Relaxed structures: Pm-3m NiAl(110) on Fm-3m NiO(100)

3 cells of NiAl(110) on 2 of NiO(100), with [001] along [011]; the film is strained by +2.8% and −3.3% in the plane and −0.6% along its normal. The learned potential PET-MAD placed the film on the substrate, for up to three pairs of terminations. DFT then relaxed up to 6 Å on each side of the interface, with the rest of the substrate held and the rest of the film rigid, and the same atoms of each slab alone.

The strained slab of Pm-3m NiAl(110) alone (18 Al and 18 Ni atoms), relaxed in r2SCAN+rVV10:
36
Lattice="2.9364 0 0 0 11.725 0 0 0 24" pbc="T T F"
Al 1.477 3.891 6.903
Al 1.477 7.799 6.903
Al 1.477 11.708 6.903
Ni 0.009 1.937 7.104
Ni 0.009 5.845 7.104
Ni 0.009 9.753 7.104
Al 1.477 1.936 8.979
Ni 0.009 3.89 9.018
Al 1.477 5.844 8.979
Ni 0.009 7.798 9.018
Al 1.477 9.753 8.979
Ni 0.009 11.707 9.018
Ni 0.009 1.936 10.986
Al 1.477 3.89 10.991
Ni 0.009 5.844 10.986
Al 1.477 7.798 10.991
Ni 0.009 9.752 10.986
Al 1.477 11.706 10.991
Al 1.477 1.935 12.995
Ni 0.009 3.89 13
Al 1.477 5.844 12.995
Ni 0.009 7.798 13
Al 1.477 9.752 12.995
Ni 0.009 11.706 13
Ni 0.009 1.936 14.953
Al 1.477 3.89 15.009
Ni 0.009 5.844 14.953
Al 1.477 7.798 15.009
Ni 0.009 9.752 14.953
Al 1.477 11.707 15.009
Ni 0.009 3.892 16.906
Ni 0.009 7.8 16.906
Ni 0.009 11.709 16.906
Al 1.477 1.939 17.074
Al 1.477 5.847 17.074
Al 1.477 9.756 17.074
